Relaxed structures: amorphous Sb45Ge25Se30

A learned potential made each cell by melting and quenching, and DFT then relaxed it at 0 K.

A cell of the glass, with its volume free (Ge24Sb44Se29), relaxed in r2SCAN+rVV10:
97
Lattice="14.1031 0 0 0 14.1031 0 0 0 14.1031" pbc="T T T"
Se 9.268 9.85 0.042
Sb 13.576 9.013 0.103
Ge 9.848 12.206 0.34
Se 4.206 2.652 0.421
Sb 8.62 5.844 0.359
Ge 4.915 4.942 0.455
Ge 5.913 13.377 0.74
Se 2.75 5.9 0.885
Sb 0.816 4.119 1.352
Sb 11.357 6.091 1.406
Sb 12.208 12.049 1.627
Ge 2.074 13.38 1.558
Ge 8.198 13.619 1.582
Ge 12.371 0.594 1.798
Sb 4.702 8.299 1.759
Ge 8.465 2.009 1.893
Se 11.704 8.634 1.932
Se 6.373 10.247 2.369
Sb 6.533 5.609 2.63
Se 1.864 11.186 2.576
Sb 4.332 0.093 2.722
Ge 0.482 0.625 2.905
Ge 10.62 1.737 3.054
Ge 6.296 2.846 3.117
Se 1.586 2.723 3.436
Sb 0.712 7.552 3.529
Sb 12.171 3.819 3.617
Sb 8.252 8.97 3.772
Ge 8.444 13.052 4.004
Se 9.739 11.052 4.233
Sb 3.909 11.726 4.209
Sb 3.385 8.291 4.363
Sb 13.501 10.008 4.437
Se 10.043 5.043 4.565
Sb 4.114 5.539 4.74
Se 10.184 0.332 4.937
Se 14.069 13.679 5.003
Se 7.286 3.099 5.395
Sb 11.432 8.148 5.388
Se 6.582 13.071 5.614
Sb 6.669 6.237 5.948
Se 3.706 1.905 6.089
Sb 13.794 6.677 6.11
Ge 12.846 4.14 6.219
Sb 6.634 9.201 6.153
Ge 6.015 1.329 6.285
Sb 2.099 12.853 6.303
Sb 10.256 3.493 6.678
Sb 0.643 10.457 6.985
Se 0.404 2.915 7.492
Sb 3.07 5.277 7.638
Sb 2.576 8.216 7.748
Sb 12.104 0.861 7.837
Se 10.885 9.127 7.764
Se 10.319 13.038 8.018
Se 9.556 5.382 8.311
Sb 8.415 8.446 8.378
Sb 3.509 1.173 8.681
Se 6.201 1.508 8.734
Sb 5.632 5.976 8.684
Sb 12.349 11.541 8.865
Sb 12.779 6.263 9.101
Sb 7.326 12.584 9.409
Sb 4.665 9.074 9.523
Ge 0.832 7.724 9.775
Sb 13.942 13.846 9.816
Se 3.226 11.322 9.91
Se 3.102 3.397 9.978
Sb 13.965 3.734 9.977
Sb 11.309 2.485 10.153
Ge 5.741 3.675 10.216
Sb 8.707 3.908 10.326
Ge 8.329 10.325 10.343
Se 0.066 9.768 10.816
Ge 10.643 10.965 10.833
Ge 5.099 12.345 10.963
Se 8.256 0.015 11.337
Se 1.984 6.558 11.507
Sb 11.324 6.787 11.51
Se 4.083 0.361 11.621
Ge 12.125 0.403 11.668
Sb 8.169 6.6 11.663
Ge 3.924 8 11.941
Ge 12.04 9.308 12.017
Ge 10.237 12.986 12.127
Se 5.487 5.855 12.228
Ge 7.506 9.342 12.52
Sb 6.011 1.398 13.099
Sb 1.769 12.753 13.072
Sb 5.605 11.165 13.33
Se 13.317 12.212 13.297
Sb 13.386 6.208 13.447
Se 1.011 2.243 13.549
Se 11.549 3.57 13.525
Sb 8.928 3.106 13.591
Ge 12.833 1.549 13.704
Sb 3.057 9.913 13.9

A cell of the glass, with its volume free (Ge25Sb44Se30), relaxed in r2SCAN+rVV10:
99
Lattice="14.2642 0 0 0 14.2642 0 0 0 14.2642" pbc="T T T"
Ge 8.184 7.868 0.055
Sb 6.116 11.486 0.152
Ge 12.866 11.869 0.561
Se 3.637 0.125 0.656
Ge 9.612 1.905 0.867
Ge 1.874 1.88 1
Sb 10.332 10.869 0.999
Se 0.76 6.075 1.087
Sb 4.956 4.826 1.167
Se 11.41 3.427 1.326
Sb 4.155 7.693 1.27
Ge 6.47 9.067 1.349
Se 10.032 6.831 1.371
Ge 13.785 8.127 1.449
Sb 13.839 0.003 1.574
Se 7.482 2.693 1.62
Sb 2.647 10.571 1.599
Ge 11.476 8.705 2.143
Ge 2.043 13.166 2.051
Se 10.232 14.216 2.076
Se 2.996 3.561 2.449
Sb 6.752 13.005 2.584
Ge 0.821 9.318 3.158
Sb 4.792 1.159 3.301
Sb 9.07 11.502 3.564
Ge 8.386 3.7 3.662
Ge 10.951 3.698 3.799
Sb 7.189 9.299 3.88
Se 14.222 3.069 4.023
Se 7.522 5.913 3.977
Se 13.778 11.147 4.027
Sb 5.02 11.196 4.046
Ge 10.685 1.155 4.18
Se 2.798 14.003 4.208
Sb 12.252 6.311 4.277
Sb 4.092 7.906 4.849
Sb 10.536 8.612 4.785
Sb 5.157 5.224 4.911
Sb 1.189 7.207 4.885
Se 12.537 14.029 5.025
Ge 7.59 2.389 5.629
Sb 1.688 4.314 5.708
Ge 13.613 1.713 5.837
Ge 12.555 10.082 5.828
Se 9.094 0.571 5.88
Se 5.397 1.466 5.875
Ge 5.566 11.308 6.686
Ge 12.593 6.481 6.903
Se 7.925 11.735 6.929
Se 1.335 1.296 7.049
Se 12.035 2.947 7.187
Sb 0.01 8.545 7.162
Ge 4.816 8.953 7.278
Sb 1.865 11.316 7.258
Ge 6.002 5.171 7.476
Sb 11.757 12.117 7.503
Se 7.94 3.74 7.592
Sb 9.233 8.572 7.607
Sb 14.239 4.687 7.918
Sb 4.072 13.127 7.94
Se 2.443 6.096 8.044
Sb 6.737 7.532 8.463
Ge 14.185 12.614 8.594
Sb 10.644 6.369 8.729
Sb 2.879 9.303 9.149
Sb 4.031 4.454 9.231
Ge 0.485 0.676 9.291
Ge 12.413 1.578 9.277
Se 6.688 0.126 9.395
Sb 8.263 12.32 9.501
Se 11.103 10.529 9.6
Se 10.742 0.05 9.692
Sb 12.507 8.34 10.006
Se 6.577 10.477 10.384
Sb 4.214 11.567 10.357
Ge 0.463 3.782 10.638
Sb 3.123 0.771 10.823
Sb 14.246 11.287 10.926
Se 12.332 3.292 10.971
Sb 8.85 2.626 11.122
Sb 5.111 6.191 11.358
Se 0.156 6.114 11.483
Sb 5.851 0.242 11.875
Sb 9.213 5.45 11.876
Se 6.362 2.814 11.95
Sb 8.952 9.02 12.01
Se 12.335 12.526 12.414
Sb 1.955 12.93 12.455
Se 11.516 8.471 12.556
Sb 2.101 2.677 12.691
Sb 3.495 8.349 12.653
Sb 13.9 0.384 12.912
Se 9.774 1.005 12.954
Ge 3.677 4.743 13.076
Sb 8.689 11.792 13.055
Ge 1.81 6.338 13.184
Sb 11.532 5.825 13.651
Se 7.428 5.686 13.768
Sb 0.437 10.015 14.05

A cell of the glass, with its volume free (Ge25Sb46Se30), relaxed in r2SCAN+rVV10:
101
Lattice="14.378 0 0 0 14.378 0 0 0 14.378" pbc="T T T"
Ge 2.558 2.096 0.145
Sb 3.725 12.052 0.063
Sb 7.343 1.047 0.408
Ge 11.732 11.598 0.671
Sb 6.184 7.087 1.018
Sb 11.457 14.274 1.046
Sb 6.65 3.74 1.062
Sb 10.969 3.959 1.171
Ge 9.822 8.206 1.264
Sb 13.687 4.954 1.541
Sb 1.324 12.66 1.562
Se 13.168 10.146 1.98
Se 7.284 11.357 2.259
Ge 4.963 11.898 2.395
Sb 2.489 0.75 2.619
Sb 9.246 0.882 2.597
Se 8.017 7.714 2.734
Se 1.567 8.333 2.923
Ge 11.572 8.612 2.937
Se 4.966 14.293 2.864
Sb 2.795 4.864 2.965
Se 13.79 1.915 3.491
Se 12.601 6.502 3.475
Sb 5.024 3.143 3.732
Sb 4.028 7.421 3.816
Sb 1.635 11.202 4.111
Sb 8.1 12.861 4.224
Ge 13.841 13.94 4.242
Sb 8.881 4.429 4.34
Sb 10.889 12.156 4.274
Se 4.169 10.863 4.413
Sb 11.398 2.236 4.608
Sb 6.222 5.429 4.982
Sb 0.535 7.342 5.119
Sb 1.337 4.317 5.329
Sb 10.689 9.484 5.327
Se 7.039 9.175 5.734
Se 1.707 13.542 5.709
Se 10.053 6.096 5.935
Sb 3.813 2.213 6.227
Se 8.563 2.59 6.206
Sb 13.415 9.552 6.306
Sb 5.975 0.324 6.443
Sb 12.123 4.446 6.492
Ge 12.857 14.271 6.519
Sb 3.083 8.047 6.551
Ge 7.427 11.381 6.603
Sb 10.291 13.7 6.712
Ge 3.023 5.43 7.093
Se 13.918 1.934 7.384
Sb 5.385 4.294 7.496
Sb 0.202 12.469 7.598
Ge 5.335 12.253 7.697
Ge 10.104 3.426 7.904
Sb 6.276 7.876 7.873
Sb 9.729 11.236 8.142
Sb 12.836 7.765 8.486
Se 6.842 1.286 8.725
Sb 9.065 7.306 8.694
Se 1.934 4.428 9.022
Sb 2.521 10.342 9.01
Se 3.11 0.811 9.207
Se 10.635 1.445 9.311
Ge 12.897 2.124 9.513
Ge 6.692 13.394 9.474
Ge 0.816 8.267 9.683
Ge 1.196 13.823 9.691
Sb 8.797 4.721 9.815
Sb 6.484 10.005 9.909
Se 13.152 4.433 10.077
Sb 12.322 10.18 10.155
Se 8.861 12.576 10.2
Ge 2.025 6.25 10.5
Se 4.343 6.875 10.581
Ge 4.119 9.252 10.928
Se 1.817 11.958 11.027
Se 13.999 0.718 11.155
Ge 11.099 4.811 11.287
Sb 8.189 8.099 11.32
Ge 4.185 0.878 11.35
Ge 12.17 13.066 11.367
Se 5.028 3.088 11.634
Se 14.304 9.211 11.701
Se 5.816 13.553 11.716
Ge 10.613 9.034 11.946
Sb 8.75 1.725 12.402
Ge 11.609 6.837 12.607
Se 2.527 0.318 12.941
Ge 1.362 5.531 12.853
Sb 11.374 2.754 12.972
Sb 10.037 13.635 12.965
Sb 7.666 5.616 13.327
Se 13.343 12.001 13.285
Se 0.635 3.311 13.588
Sb 3.422 9.283 13.602
Ge 4.452 3.589 13.926
Se 3.495 5.812 13.988
Sb 13.916 7.155 14.02
Se 5.996 9.307 14.056
Sb 9.538 10.36 14.055
Ge 10.066 6.153 14.363

A cell of the glass, with its volume free (Ge25Sb44Se30), relaxed in r2SCAN+rVV10:
99
Lattice="14.1925 0 0 0 14.1925 0 0 0 14.1925" pbc="T T T"
Sb 6.467 9.083 0.011
Sb 9.949 0.616 0.092
Sb 4.116 10.777 0.284
Sb 7.757 12.963 0.46
Ge 0.759 2.95 0.655
Se 8.407 2.702 0.753
Se 0.006 5.355 0.801
Sb 11.791 4.375 1.188
Se 8.821 6.959 1.405
Sb 4.649 7.005 1.578
Sb 2.403 8.819 1.667
Sb 4.787 1.654 1.798
Ge 9.693 9.157 1.815
Ge 1.588 13.184 1.934
Se 12.035 8.76 2.014
Se 12.603 2.139 2.098
Sb 13.692 11.466 2.059
Ge 3.613 11.906 2.706
Sb 2.156 1.49 2.966
Se 7.605 12.817 3.102
Se 3.229 5.286 3.162
Se 7.013 4.893 3.346
Ge 5.351 13.634 3.279
Sb 11.777 13.178 3.447
Sb 5.963 8.826 3.515
Ge 5.003 3.634 3.619
Sb 11.323 5.894 3.766
Sb 8.718 9.712 4.175
Sb 9.347 2.023 4.311
Sb 14.131 6.167 4.43
Sb 3.049 9.815 4.41
Sb 13.781 3.126 4.601
Ge 6.287 6.609 4.886
Se 0.38 9.639 5.046
Se 11.131 11.18 5.005
Ge 9.93 7.632 5.331
Sb 13.826 13.938 5.315
Se 5.351 14.148 5.619
Sb 11.132 3.788 5.685
Sb 2.945 1.045 5.776
Sb 3.837 6.301 5.862
Ge 9.029 12.115 6.037
Ge 9.751 0.29 6.209
Ge 7.343 2.65 6.201
Sb 4.6 3.412 6.268
Ge 0.266 11.537 6.524
Ge 8.035 6.688 6.552
Sb 6.138 10.856 6.789
Se 0.771 3.76 7.028
Se 11.442 8.478 6.955
Se 2.488 12.261 6.974
Ge 13.904 5.968 7.129
Sb 12.083 0.58 7.436
Se 8.158 4.577 7.685
Sb 3.533 9.938 7.741
Sb 8.162 1.094 8.347
Sb 11.477 6.157 8.307
Sb 7.226 8.572 8.328
Se 4.934 7.235 8.357
Se 9.526 11.435 8.364
Sb 1.492 7.297 8.666
Ge 6.896 12.822 8.678
Ge 0.078 2.216 8.917
Ge 13.586 11.219 8.901
Ge 11.534 12.621 8.916
Se 4.563 14 9.293
Se 12.237 3.494 9.612
Sb 5.616 2.209 9.709
Se 2.204 3.548 9.945
Ge 14.078 8.987 9.983
Ge 7.878 5.941 10.203
Se 0.722 12.811 10.192
Se 12.142 7.61 10.431
Ge 1.161 5.558 10.73
Sb 3.542 10.328 10.778
Se 11.399 13.725 11.039
Se 8.984 3.878 11.102
Sb 7.446 12.024 11.218
Sb 5.198 6.01 11.308
Sb 8.958 0.393 11.447
Sb 5.999 8.851 11.366
Se 8.849 7.802 11.649
Sb 4.696 12.855 11.738
Sb 13.041 4.649 11.791
Ge 2.26 2.013 11.896
Se 6.032 1.644 12.243
Sb 1.151 9.48 12.343
Sb 10.955 10.355 12.439
Se 13.964 2.267 12.537
Ge 0.368 12.094 12.489
Ge 7.495 3.455 12.901
Sb 2.605 6.155 12.916
Sb 10.067 6.32 13.394
Se 3.088 3.673 13.597
Se 6.319 5.343 13.639
Sb 12.381 8.179 13.683
Se 1.905 13.557 13.72
Sb 12.326 12.459 13.881
Ge 8.837 10.551 14.154

A cell of the glass, with its volume free (Ge25Sb46Se30), relaxed in r2SCAN+rVV10:
101
Lattice="14.2893 0 0 0 14.2893 0 0 0 14.2893" pbc="T T T"
Sb 12.059 8.954 0.09
Se 1.57 5.434 0.165
Se 4.343 10.802 0.188
Sb 4.142 8.162 0.268
Se 6.416 14.071 0.281
Ge 9.818 1.588 0.789
Sb 8.416 7.7 0.843
Se 3.758 2.342 0.856
Sb 11.321 13.749 0.981
Sb 12.162 5.272 1.179
Se 1.858 13.164 1.218
Sb 9.817 10.118 1.442
Ge 7.593 1.286 1.729
Se 5.577 5.339 2.075
Ge 2.782 11.148 2.176
Se 13.138 11.357 2.189
Ge 10.795 3.256 2.269
Sb 0.454 5.169 2.545
Sb 1.353 8.856 2.534
Sb 6.064 8.32 2.557
Se 6.559 11.003 2.814
Sb 0.769 2.264 2.977
Ge 6.935 3.416 2.977
Ge 14.251 13.474 3.106
Ge 10.255 13.229 3.449
Se 9.075 4.432 3.484
Se 4.182 0.022 3.614
Se 8.161 0.156 3.773
Sb 3.564 5.492 3.791
Ge 12.445 2.264 3.862
Sb 10.854 7.484 4.089
Sb 4.441 11.761 4.243
Sb 3.454 8.304 4.409
Sb 10.398 10.439 4.454
Sb 14.021 10.142 4.598
Se 11.984 0.088 4.835
Sb 8.094 7.268 4.916
Se 1.193 12.258 4.932
Ge 6.227 2.921 5.326
Sb 2.102 2.982 5.46
Se 12.041 3.957 5.536
Sb 7.674 10.104 5.616
Ge 4.268 1.325 5.665
Sb 5.412 5.427 5.962
Sb 14.042 6.436 6.124
Sb 0.481 0.977 6.69
Ge 11.506 7.348 6.69
Sb 1.393 8.691 6.821
Se 9.728 1.685 7.046
Ge 11.155 9.832 7.043
Se 6.674 13.222 6.954
Ge 7.947 3.353 7.095
Ge 13.248 3.066 7.405
Sb 8.99 5.99 7.502
Sb 9.138 13.211 7.617
Sb 3.53 4.757 8.03
Se 12.677 11.328 8.018
Sb 5.761 8.551 8.078
Se 8.976 10.267 8.053
Sb 3.038 11.64 8.138
Sb 4.521 14.273 8.241
Se 0.109 4.992 8.262
Ge 3.272 7.402 8.292
Ge 11.274 2.478 8.796
Se 1.746 1.151 8.96
Sb 6.255 2.523 9.011
Sb 0.188 9.639 9.335
Se 10.507 4.591 9.501
Ge 7.323 6.924 9.575
Sb 0.941 12.963 9.62
Ge 5.633 4.994 9.754
Se 12.508 7.95 9.786
Sb 4.358 10.105 10.271
Se 2.279 7.876 10.433
Sb 9.105 13.609 10.529
Sb 11.704 0.579 10.705
Ge 7.813 1.656 10.99
Se 6.158 11.974 11.044
Sb 9.489 8.707 11.12
Ge 4.694 13.887 11.075
Se 13.554 4.366 11.343
Se 2.586 3.072 11.528
Sb 8.7 4.22 11.677
Sb 13.455 6.893 11.949
Sb 4.163 5.132 12.004
Sb 11.425 10.76 12.159
Sb 2.171 13.578 12.152
Se 5.642 7.816 12.444
Ge 2.878 11.008 12.448
Ge 6.023 1.077 12.56
Sb 10.629 2.372 12.693
Sb 10.638 6.798 12.991
Sb 7.529 9.514 13.12
Se 0.943 9.797 13.214
Ge 5.376 3.261 13.46
Ge 12.834 3.609 13.471
Sb 9.428 12.24 13.662
Ge 1.98 3.157 13.816
Sb 14.252 12.101 13.851
Se 0.02 1.781 14.036
Se 7.525 4.134 14.15

A cell of the glass, with its volume free (Ge25Sb44Se30), relaxed in r2SCAN+rVV10:
99
Lattice="14.2112 0 0 0 14.2112 0 0 0 14.2112" pbc="T T T"
Ge 0.706 11.735 0.027
Se 4.115 5.87 0.132
Se 14.033 9.581 0.11
Se 11.261 1.942 0.553
Ge 6.737 10.863 0.665
Se 13.17 13.167 0.793
Se 10.278 10.896 1.031
Sb 7.337 8.001 1.122
Ge 6.023 14.202 1.109
Ge 2.567 12.494 1.472
Sb 4.221 10.361 1.586
Ge 9.197 1.835 1.775
Sb 10.098 8.362 1.891
Sb 1.089 2.486 2.031
Ge 8.297 12.027 2.183
Se 0.003 6.426 2.262
Ge 12.611 2.747 2.382
Sb 11.78 5.316 2.449
Se 5.127 1.974 2.546
Ge 12.017 11.931 2.484
Se 9.101 3.845 3.1
Sb 6.05 5.394 3.397
Se 3.772 6.735 3.424
Sb 1.448 14.089 3.388
Ge 8.81 14.155 3.378
Se 12.878 10.039 3.654
Se 7.951 10.365 3.877
Ge 11.132 13.61 4.043
Sb 1.796 9.671 4.171
Sb 4.632 12.269 4.277
Ge 12.101 1.608 4.535
Sb 3.986 0.838 4.581
Sb 1.713 3.726 4.624
Ge 0.123 5.955 4.596
Se 7.413 7.07 4.881
Se 12.001 5.556 5.065
Sb 4.257 8.534 5.19
Sb 10.955 9.642 5.527
Sb 7.669 1.257 5.644
Sb 10.002 3.018 5.561
Se 5.565 4.123 5.713
Ge 0.677 8.004 5.934
Sb 6.874 11.666 5.939
Sb 2.202 11.939 5.914
Sb 0.14 1.741 6.042
Ge 10.94 12.278 6.09
Ge 6.866 5.748 6.832
Ge 12.936 8.854 7.187
Sb 8.795 13.371 7.233
Se 9.123 5.423 7.522
Sb 2.784 7.427 7.478
Sb 6.978 9.156 7.481
Sb 2.5 4.1 8.115
Sb 12.691 12.824 8.1
Sb 3.564 1.41 8.238
Se 10.922 2.243 8.211
Sb 2.77 10.186 8.235
Se 5.256 12.792 8.229
Sb 6.778 2.362 8.312
Sb 13.82 3.552 8.269
Se 12.541 6.736 8.276
Se 9.283 10.119 8.347
Se 5.883 6.715 8.747
Sb 1.285 13.958 9.036
Ge 13.104 10.381 9.111
Sb 9.092 3.662 9.465
Sb 5.357 10.497 9.522
Sb 10.759 14.14 9.897
Sb 6.864 14.194 9.92
Ge 0.055 1.753 10.26
Sb 9.706 7.741 10.261
Ge 1.05 10.162 10.328
Ge 8.172 11.09 10.51
Ge 13.276 7.004 10.607
Ge 2.502 4.713 10.704
Se 4.367 0.861 10.782
Sb 1.773 7.362 10.925
Sb 11.964 9.245 11.308
Se 4.781 3.946 11.361
Sb 12.11 4.685 11.445
Se 12.503 0.869 11.597
Se 10.292 11.984 11.594
Sb 0.944 12.535 11.621
Se 8.053 9.014 11.815
Sb 3.789 12.541 11.776
Se 8.644 1.307 12.114
Ge 1.28 3.076 12.057
Sb 5.608 6.315 12.268
Ge 10.113 6.232 12.486
Se 6.807 12.281 12.9
Se 13.889 4.364 13.33
Se 3.669 9.694 13.285
Ge 9.085 13.351 13.377
Sb 3.389 3.118 13.863
Sb 7.901 5.53 13.882
Sb 1.846 7.852 13.881
Se 11.447 7.536 14.027
Sb 3.631 0.053 14.053
Sb 7.245 2.184 14.161
